Relaxed structures: MgBr2 on Mo0.75W0.25Te2

In the stack, the two sheets are strained by up to about 3% to share a cell.

The stack (Br26Mg13Mo12Te32W4), relaxed in r2SCAN+rVV10:
87
Lattice="13.9801 0 0 -6.9901 12.1071 0 0 0 24.325" pbc="T T F"
Te -0.003 2.019 6.979
Te 3.497 2.019 6.981
Te 6.988 2.017 6.985
Te 10.485 2.017 6.982
Te -1.747 5.046 6.981
Te 1.747 5.048 6.984
Te 5.242 5.044 6.981
Te 8.739 5.046 6.983
Te -3.494 8.07 6.981
Te 0.003 8.07 6.984
Te 3.492 8.068 6.982
Te 6.993 8.068 6.978
Te -5.241 11.099 6.974
Te -1.745 11.101 6.982
Te 1.746 11.097 6.98
Te 5.24 11.099 6.977
Mo 3.493 0.002 8.79
Mo 6.994 -0.001 8.797
W 1.744 3.028 8.795
Mo 5.242 3.03 8.797
W 8.737 3.027 8.799
Mo 12.229 3.031 8.794
Mo 3.498 6.049 8.797
Mo -3.491 6.054 8.796
Mo -0.004 6.052 8.799
Mo 6.989 6.05 8.794
Mo -5.24 9.085 8.787
W -1.745 9.083 8.797
Mo 1.749 9.081 8.797
W 5.244 9.076 8.79
Mo -6.989 12.106 8.785
Mo 3.49 12.103 8.792
Te -0.01 2.013 10.601
Te 3.49 2.019 10.607
Te 6.987 2.017 10.615
Te 10.485 2.01 10.609
Te -1.75 5.044 10.616
Te 1.744 5.046 10.614
Te 5.246 5.045 10.615
Te 8.741 5.049 10.612
Te -3.494 8.078 10.606
Te 0.004 8.071 10.616
Te 3.499 8.065 10.608
Te 7 8.072 10.599
Te -5.245 11.103 10.595
Te -1.75 11.107 10.608
Te 1.75 11.093 10.613
Te 5.244 11.094 10.595
Br 8.375 0.485 14.332
Br 4.619 1.408 14.335
Br 0.858 2.345 14.341
Br 11.066 3.278 14.333
Br 7.297 4.203 14.328
Br 3.535 5.14 14.331
Br -0.226 6.069 14.33
Br -3.996 6.991 14.337
Br 6.216 7.931 14.344
Br 2.452 8.867 14.335
Br -1.303 9.787 14.334
Br -5.063 10.719 14.352
Br 5.15 11.664 14.351
Mg 0.32 0.168 15.824
Mg 10.525 1.103 15.823
Mg 6.768 2.029 15.825
Mg 2.99 2.969 15.822
Mg -0.77 3.888 15.821
Mg 9.445 4.821 15.82
Mg 5.69 5.76 15.811
Mg 1.922 6.691 15.834
Mg -1.847 7.626 15.828
Mg 8.376 8.56 15.824
Mg 4.61 9.477 15.82
Mg 0.849 10.417 15.827
Mg -2.907 11.35 15.826
Br 2.461 0.791 17.309
Br 12.678 1.723 17.309
Br 8.914 2.653 17.309
Br 5.149 3.585 17.303
Br 1.383 4.517 17.308
Br -2.378 5.447 17.307
Br 7.837 6.38 17.306
Br 4.073 7.31 17.309
Br 0.309 8.242 17.31
Br -3.454 9.172 17.31
Br 6.762 10.104 17.31
Br 2.998 11.035 17.308
Br -0.765 11.965 17.31
